Ba3Be3AsP2H3 (R3)

This crystal was built from BaBePH (P3m1; itself a constructed crystal) by replacing 33.3% of the P by As in an ordered pattern.

How was it computed?
VASP relaxed the cell in HSE06, with PBE PAW potentials (H, Be, P, As, Ba_sv_GW), a 520 eV cutoff, Gaussian smearing of 0.02 eV, 25% exact exchange screened at 0.2 1/Å, and energies, forces and stresses corrected to twice the k-points along each axis by r2SCAN's change. A copy was also relaxed with r2SCAN (VASP) and the machine-learned potential SevenNet-l3i5.

Computing times, on virtual CPUs of a shared Intel Xeon server
Method | k-points | One run
HSE06 (VASP) | 2×2×2 | 4.5 min on 1 CPU
r2SCAN (VASP) | 4×4×4 | 6.7 min on 1 CPU
revTPSS (VASP) | 4×4×4 | 2.3 min on 2 CPUs
SCAN+rVV10 (VASP) | 4×4×4 | 5.5 min on 2 CPUs
DD-RSH-CAM (VASP) | 3×3×3 | 5 min on 8 CPUs
SevenNet-l3i5 | n/a | under 1 s on 1 CPU
One run is the wall time to compute the 12-atom cell from scratch, at fixed geometry with those k-points, plus any analysis of its bands, orbitals and charges, which differs between methods. One run of DD-RSH-CAM (VASP) leaves out the run for its permittivity. Semilocal runs correct the energies, forces and stresses of HSE06 (VASP) for a coarse k-mesh, and a single run's time leaves them out.

The formation energy's elemental references include orthorhombic P. The HSE06 k-mesh is coarse, which can put its gap about 0.1 eV off.

Where are the atoms?
data_Ba3Be3AsP2H3
_symmetry_space_group_name_H-M 'R3'
_symmetry_Int_Tables_number 146
_cell_length_a 6.993
_cell_length_b 6.993
_cell_length_c 14.876
_cell_angle_alpha 90
_cell_angle_beta 90
_cell_angle_gamma 120
loop_
_atom_site_label
_atom_site_fract_x
_atom_site_fract_y
_atom_site_fract_z
H1 0.3287 0.3317 0.0525
Be1 0.3226 0.3323 0.15
As1 0 0 0.8434
P1 0 0 0.1769
P2 0 0 0.5091
Ba1 0.3369 0.0018 0.0013

What is known of its stability?
At 0 K, PBEsol in the program GPAW finds no imaginary vibration at the zone centre.

What does the calculation predict?
Band gap (eV): HSE06 gives 2.12, r2SCAN gives 1.75
Formation energy (eV/atom): HSE06 gives −0.776, r2SCAN gives −0.815, SevenNet-l3i5 gives −0.656
Volume per atom (Å³): HSE06 gives 17.50, r2SCAN gives 17.78, SevenNet-l3i5 gives 18.17
Bulk modulus (GPa): HSE06 gives 60, r2SCAN gives 60, SevenNet-l3i5 gives 64

In HSE06 the gap is indirect; the conduction edge is mainly Be p and Ba d.